Relaxed structures from a DFT study of the bcc Mo(110) / 4 atomic planes of bcc Ta(110) / bcc W(110) junction

They can include metastable forms and reference structures, such as a clean host or a free molecule. Learned potentials proposed many of the starting structures, and made any amorphous part.

The stack (Mo20Ta16W20), relaxed in r2SCAN under constraints:
56
Lattice="5.5673 0 0 -1.8558 5.2489 0 0 0 43" pbc="T T F"
Mo 0.928 1.312 6.5
Mo 3.712 1.312 6.5
Mo 0 3.937 6.5
Mo 2.784 3.937 6.5
Mo 0 0 8.688
Mo 2.784 0 8.688
Mo -0.928 2.624 8.688
Mo 1.856 2.624 8.688
Mo 0.928 1.312 10.883
Mo 3.711 1.312 10.883
Mo 0 3.937 10.883
Mo 2.784 3.937 10.883
Mo 0 0 13.074
Mo 2.784 0 13.074
Mo -0.928 2.624 13.074
Mo 1.856 2.624 13.074
Mo 0.928 1.312 15.239
Mo 3.711 1.312 15.239
Mo 0 3.937 15.239
Mo 2.783 3.937 15.239
Ta 0 0 17.496
Ta 2.783 0 17.496
Ta -0.928 2.625 17.496
Ta 1.856 2.625 17.496
Ta 0.928 1.312 19.902
Ta 3.711 1.312 19.902
Ta 0 3.937 19.902
Ta 2.784 3.937 19.902
Ta 0 0 22.312
Ta 2.784 0 22.312
Ta -0.928 2.624 22.312
Ta 1.856 2.624 22.312
Ta 0.928 1.312 24.72
Ta 3.712 1.312 24.719
Ta 0 3.937 24.72
Ta 2.784 3.937 24.719
W 0 0 26.999
W 2.784 0 26.999
W -0.928 2.624 26.999
W 1.856 2.625 26.999
W 0.928 1.312 29.197
W 3.711 1.312 29.197
W 0 3.937 29.197
W 2.784 3.937 29.197
W 0 0 31.404
W 2.783 0 31.404
W -0.928 2.625 31.404
W 1.856 2.625 31.404
W 0.928 1.312 33.623
W 3.712 1.312 33.623
W 0 3.937 33.623
W 2.784 3.937 33.623
W 0 0 35.838
W 2.784 0 35.838
W -0.928 2.624 35.838
W 1.856 2.624 35.838

One of the parted halves (Mo20), relaxed in r2SCAN with the first 8 atoms held:
20
Lattice="5.5673 0 0 -1.8558 5.2489 0 0 0 43" pbc="T T F"
Mo 0.928 1.312 6.5
Mo 3.712 1.312 6.5
Mo 0 3.937 6.5
Mo 2.784 3.937 6.5
Mo 0 0 8.688
Mo 2.784 0 8.688
Mo -0.928 2.624 8.688
Mo 1.856 2.624 8.688
Mo 0.928 1.312 10.884
Mo 3.711 1.312 10.882
Mo 0 3.937 10.882
Mo 2.784 3.936 10.883
Mo 2.783 0 13.095
Mo -0.928 2.624 13.095
Mo 1.855 2.624 13.095
Mo -1.856 5.248 13.095
Mo 0.926 1.311 15.155
Mo 3.712 1.313 15.156
Mo 0 3.937 15.156
Mo 2.781 3.935 15.155

One of the parted halves (Ta16W20), relaxed in r2SCAN with the first 8 atoms held:
36
Lattice="5.5673 0 0 -1.8558 5.2489 0 0 0 43" pbc="T T F"
W 0.928 1.312 33.623
W 3.712 1.312 33.623
W 0 3.937 33.623
W 2.784 3.937 33.623
W 0 0 35.838
W 2.784 0 35.838
W -0.928 2.624 35.838
W 1.856 2.624 35.838
Ta 0 0 17.582
Ta 2.783 0 17.582
Ta -0.927 2.624 17.582
Ta 1.857 2.625 17.582
Ta 0.929 1.312 19.912
Ta 3.712 1.312 19.912
Ta 0.001 3.936 19.912
Ta 2.784 3.937 19.912
Ta 0 0 22.305
Ta 2.784 0 22.304
Ta -0.927 2.625 22.305
Ta 1.857 2.625 22.305
Ta 0.928 1.312 24.718
Ta 3.712 1.312 24.718
Ta 0 3.937 24.718
Ta 2.784 3.937 24.718
W 0 0 27
W 2.784 0 27
W -0.928 2.625 27
W 1.856 2.625 27
W 0.928 1.312 29.198
W 3.711 1.312 29.198
W 0 3.937 29.198
W 2.784 3.937 29.198
W 0 0 31.405
W 2.784 0 31.405
W -0.928 2.624 31.405
W 1.856 2.624 31.405

One of the parted halves (Mo20Ta16), relaxed in r2SCAN with the first 8 atoms held:
36
Lattice="5.5673 0 0 -1.8558 5.2489 0 0 0 43" pbc="T T F"
Mo 0.928 1.312 6.5
Mo 3.712 1.312 6.5
Mo 0 3.937 6.5
Mo 2.784 3.937 6.5
Mo 0 0 8.688
Mo 2.784 0 8.688
Mo -0.928 2.624 8.688
Mo 1.856 2.624 8.688
Mo 0.928 1.312 10.882
Mo 3.711 1.312 10.882
Mo 0 3.936 10.882
Mo 2.784 3.937 10.882
Mo 0 0 13.073
Mo -0.928 2.624 13.073
Mo 1.856 2.624 13.073
Mo 0.928 5.248 13.073
Mo 0.928 1.312 15.237
Mo 3.711 1.311 15.237
Mo 0 3.936 15.237
Mo 2.784 3.936 15.237
Ta -0.928 2.623 17.495
Ta 1.856 2.623 17.495
Ta -1.856 5.248 17.495
Ta 0.928 5.248 17.495
Ta 0.928 1.311 19.906
Ta 3.712 1.311 19.905
Ta 0 3.935 19.905
Ta 2.784 3.935 19.906
Ta -0.928 2.623 22.296
Ta 1.856 2.623 22.296
Ta -1.856 5.247 22.296
Ta 0.928 5.247 22.296
Ta 0.928 1.31 24.626
Ta 3.712 1.312 24.626
Ta 0 3.934 24.626
Ta 2.784 3.936 24.626

One of the parted halves (W20), relaxed in r2SCAN with the first 8 atoms held:
20
Lattice="5.5673 0 0 -1.8558 5.2489 0 0 0 43" pbc="T T F"
W 0.928 1.312 33.623
W 3.712 1.312 33.623
W 0 3.937 33.623
W 2.784 3.937 33.623
W 0 0 35.838
W 2.784 0 35.838
W -0.928 2.624 35.838
W 1.856 2.624 35.838
W 0 0.002 27.062
W 2.784 0.002 27.062
W -0.928 2.626 27.062
W 1.856 2.627 27.062
W 0.929 1.314 29.185
W 3.712 1.314 29.185
W 0 3.938 29.185
W 2.784 3.938 29.185
W 0 0.001 31.408
W 2.784 0 31.408
W -0.928 2.625 31.407
W 1.856 2.625 31.408
